Relaxed structures: P4/mmm TiAl(110) on Pmmn RuB2(001)

5 cells of TiAl(110) on 6 of RuB2(001), with [1-1-1] along [100]; the film is strained by +1.2% and −2.2% in the plane and +0.6% along its normal. The learned potential PET-MAD placed the film on the substrate, for up to three pairs of terminations. DFT then relaxed up to 6 Å on each side of the interface, with the rest of the substrate held and the rest of the film rigid, and the same atoms of each slab alone.

The interface (30 Al, 72 B, 36 Ru and 30 Ti atoms), relaxed in r2SCAN+rVV10:
168
Lattice="-5.7218 0 0 -2.8609 -13.9347 0 0 0 35.84" pbc="T T F"
Ru -7.153 -11.613 6.726
Ru -4.292 -11.613 6.726
Ru -4.292 -6.968 6.726
Ru -1.431 -6.968 6.726
Ru -4.292 -2.323 6.726
Ru -1.431 -2.323 6.726
B -5.723 -13.086 7.396
B -2.862 -13.086 7.396
B -5.722 -10.138 7.394
B -2.861 -10.138 7.394
B -5.723 -8.441 7.396
B -2.862 -8.441 7.396
B -5.722 -5.493 7.394
B -2.861 -5.493 7.394
B -5.723 -3.796 7.396
B -2.862 -3.796 7.396
B -5.722 -0.848 7.394
B -2.861 -0.848 7.394
B -7.153 -12.546 8.551
B -4.292 -12.546 8.551
B -7.152 -10.677 8.551
B -4.292 -10.677 8.551
B -7.153 -7.902 8.551
B -4.292 -7.902 8.551
B -4.292 -6.032 8.551
B -1.431 -6.032 8.551
B -4.292 -3.257 8.551
B -1.431 -3.257 8.551
B -4.292 -1.387 8.551
B -1.431 -1.387 8.551
Ru -5.722 -9.29 9.434
Ru -2.861 -9.29 9.434
Ru -5.722 -4.645 9.434
Ru -2.861 -4.645 9.434
Ru -2.861 0 9.434
Ru 0 0 9.434
Ru -7.153 -11.611 10.614
Ru -4.292 -11.611 10.614
Ru -4.292 -6.966 10.614
Ru -1.431 -6.966 10.614
Ru -4.292 -2.321 10.614
Ru -1.431 -2.321 10.614
B -5.722 -13.028 11.468
B -2.861 -13.028 11.468
B -5.722 -10.197 11.468
B -2.861 -10.197 11.468
B -5.722 -8.383 11.468
B -2.861 -8.383 11.468
B -5.722 -5.552 11.468
B -2.861 -5.552 11.468
B -5.722 -3.738 11.468
B -2.861 -3.738 11.468
B -5.722 -0.907 11.468
B -2.861 -0.907 11.468
B -7.152 -12.519 12.581
B -4.291 -12.519 12.581
B -7.152 -10.705 12.581
B -4.291 -10.705 12.581
B -7.152 -7.874 12.581
B -4.291 -7.874 12.581
B -4.291 -6.06 12.581
B -1.43 -6.06 12.581
B -4.291 -3.229 12.581
B -1.43 -3.229 12.581
B -4.291 -1.415 12.581
B -1.43 -1.415 12.581
Ru -5.722 -9.29 13.434
Ru -2.861 -9.29 13.441
Ru -5.722 -4.645 13.435
Ru -2.861 -4.642 13.44
Ru -5.721 -0.003 13.44
Ru -2.86 0.001 13.435
Ru -7.148 -11.623 14.639
Ru -4.28 -11.63 14.618
Ru -4.297 -6.956 14.639
Ru -1.442 -6.949 14.618
Ru -4.292 -2.322 14.601
Ru -1.431 -2.322 14.612
B -5.715 -13.009 15.511
B -2.857 -13.012 15.533
B -5.723 -10.221 15.486
B -2.844 -10.213 15.517
B -5.721 -8.358 15.486
B -2.879 -8.366 15.517
B -5.729 -5.571 15.511
B -2.866 -5.567 15.533
B -5.725 -3.714 15.485
B -2.866 -3.713 15.493
B -5.717 -0.932 15.493
B -2.858 -0.931 15.485
B -4.295 -10.741 16.597
B -7.149 -7.838 16.597
B -4.298 -3.177 16.605
B -4.286 -1.468 16.605
B -7.139 -12.475 16.73
B -4.285 -12.456 16.693
B -7.15 -10.789 16.694
B -4.294 -7.791 16.693
B -4.305 -6.105 16.73
B -1.437 -6.123 16.693
B -1.436 -3.159 16.671
B -1.426 -1.486 16.671
Ru -5.722 -9.29 17.385
Ru -5.766 -4.614 17.411
Ru -2.836 -4.612 17.43
Ru -2.817 -0.031 17.411
Ru -0.026 -0.033 17.43
Ru -2.861 -9.289 17.458
Al -4.292 -2.32 18.71
Ti -4.357 -11.182 18.786
Ti -7.088 -7.397 18.787
Ti -1.431 -2.322 18.913
Al -7.107 -10.625 19.11
Al -4.337 -7.95 19.108
Ti -7.083 -13.402 19.403
Ti -4.361 -5.173 19.404
Al -4.291 -13.63 19.535
Al -1.432 -4.947 19.536
Al -5.723 -9.288 21.062
Ti -2.862 -9.288 21.087
Ti -5.761 -11.982 21.239
Al -2.913 -12.048 21.233
Ti -5.684 -6.594 21.239
Al -2.81 -6.529 21.233
Ti -2.949 -3.61 21.221
Ti -5.636 -1.032 21.221
Al -5.767 -3.693 21.285
Al -2.817 -0.948 21.285
Ti -7.158 -13.457 23.219
Al -4.284 -13.464 23.192
Al -7.174 -10.658 23.185
Ti -4.297 -10.671 23.221
Ti -7.148 -7.905 23.221
Al -4.271 -7.918 23.185
Ti -4.287 -5.119 23.219
Al -1.439 -5.112 23.192
Al -4.292 -2.32 23.25
Ti -1.431 -2.321 23.253
Ti -5.722 -12.075 25.203
Al -2.861 -12.074 25.207
Al -5.722 -9.287 25.207
Ti -2.861 -9.288 25.203
Ti -5.722 -6.502 25.203
Al -2.861 -6.5 25.207
Al -5.722 -3.713 25.207
Ti -2.861 -3.714 25.203
Ti -5.722 -0.928 25.203
Al -2.861 -0.926 25.207
Ti -7.153 -13.467 27.183
Al -4.292 -13.466 27.223
Al -7.153 -10.679 27.223
Ti -4.292 -10.68 27.183
Ti -7.153 -7.893 27.183
Al -4.292 -7.892 27.223
Ti -4.292 -5.106 27.183
Al -1.431 -5.105 27.223
Al -4.292 -2.318 27.223
Ti -1.431 -2.319 27.183
Ti -5.729 -12.075 29.167
Al -2.865 -12.075 29.166
Al -5.726 -9.287 29.166
Ti -2.868 -9.289 29.167
Ti -5.729 -6.502 29.167
Al -2.865 -6.501 29.166
Al -5.726 -3.714 29.166
Ti -2.868 -3.715 29.167
Ti -5.729 -0.928 29.167
Al -2.865 -0.927 29.166

The strained slab of P4/mmm TiAl(110) alone (30 Al and 30 Ti atoms), relaxed in r2SCAN+rVV10:
60
Lattice="-5.7218 0 0 -2.8609 -13.9347 0 0 0 23.04" pbc="T T F"
Ti -7.153 -13.467 6.574
Al -4.292 -13.467 6.552
Al -7.153 -10.68 6.552
Ti -4.293 -10.681 6.574
Ti -7.154 -7.894 6.574
Al -4.292 -7.893 6.551
Ti -4.292 -5.106 6.574
Al -1.431 -5.107 6.551
Al -4.293 -2.319 6.552
Ti -1.433 -2.321 6.574
Al -2.861 -12.073 8.493
Al -5.722 -9.286 8.493
Al -2.861 -6.5 8.493
Al -5.722 -3.712 8.493
Al -2.862 -0.925 8.494
Ti -5.722 -12.073 8.554
Ti -2.861 -9.286 8.554
Ti -5.722 -6.499 8.554
Ti -2.861 -3.712 8.554
Ti -5.723 -0.925 8.554
Ti -7.152 -13.466 10.536
Al -4.291 -13.466 10.521
Al -7.152 -10.679 10.521
Ti -4.291 -10.68 10.536
Ti -7.152 -7.893 10.536
Al -4.291 -7.892 10.521
Ti -4.291 -5.105 10.536
Al -1.43 -5.106 10.521
Al -4.291 -2.318 10.521
Ti -1.43 -2.319 10.536
Ti -5.721 -12.073 12.503
Al -2.859 -12.072 12.507
Al -5.72 -9.285 12.507
Ti -2.86 -9.287 12.503
Ti -5.721 -6.5 12.503
Al -2.859 -6.498 12.507
Al -5.72 -3.711 12.507
Ti -2.86 -3.713 12.503
Ti -5.721 -0.926 12.503
Al -2.859 -0.924 12.507
Ti -7.152 -13.465 14.482
Al -4.291 -13.464 14.522
Al -7.152 -10.677 14.522
Ti -4.291 -10.678 14.482
Ti -7.152 -7.891 14.482
Al -4.291 -7.89 14.522
Ti -4.291 -5.104 14.482
Al -1.43 -5.103 14.522
Al -4.291 -2.316 14.522
Ti -1.43 -2.317 14.482
Ti -5.727 -12.073 16.466
Al -2.864 -12.073 16.466
Al -5.725 -9.286 16.466
Ti -2.866 -9.287 16.466
Ti -5.727 -6.5 16.466
Al -2.864 -6.499 16.466
Al -5.725 -3.712 16.466
Ti -2.866 -3.713 16.466
Ti -5.727 -0.926 16.466
Al -2.864 -0.925 16.466
